Relaxed structures from a DFT study of gaseous Fe(allyl); name: (allyl)iron

They can include metastable forms and fragments. An ion may have rearranged or come apart. Learned potentials proposed many of the starting structures.

The neutral form of Fe(allyl) (3 C, 1 Fe and 5 H atoms, sextet), relaxed in ωB97X-D3(BJ):
9
pbc="F F F"
Fe -0.36 -1.24 1.204
C 0.505 0.759 0.835
C 0.461 0.073 -0.387
C -0.712 -0.533 -0.859
H -0.385 1.293 1.171
H 1.447 1.115 1.23
H 1.406 -0.24 -0.828
H -0.69 -1.153 -1.745
H -1.673 -0.074 -0.622

The cation of Fe(allyl) (3 C, 1 Fe and 5 H atoms, charge +1, triplet), relaxed in ωB97X-D3(BJ):
9
pbc="F F F"
Fe -0.987 -1.058 0.686
C -0.672 0.953 0.353
C 0.53 0.228 0.239
C 0.561 -0.855 -0.661
H -0.808 1.667 1.157
H -1.307 1.086 -0.524
H 1.311 0.34 0.987
H -0.018 -0.805 -1.585
H 1.389 -1.555 -0.651

The anion of Fe(allyl) (3 C, 1 Fe and 5 H atoms, charge -1, quintet), relaxed in ωB97X-D3(BJ):
9
pbc="F F F"
Fe -0.888 -0.923 -1.15
C 0.732 0.557 -0.901
C 0.389 -0.187 0.257
C -0.854 -0.211 0.94
H 1.727 0.432 -1.316
H 0.264 1.519 -1.1
H 1.085 -0.986 0.523
H -0.956 -0.866 1.799
H -1.499 0.665 0.946
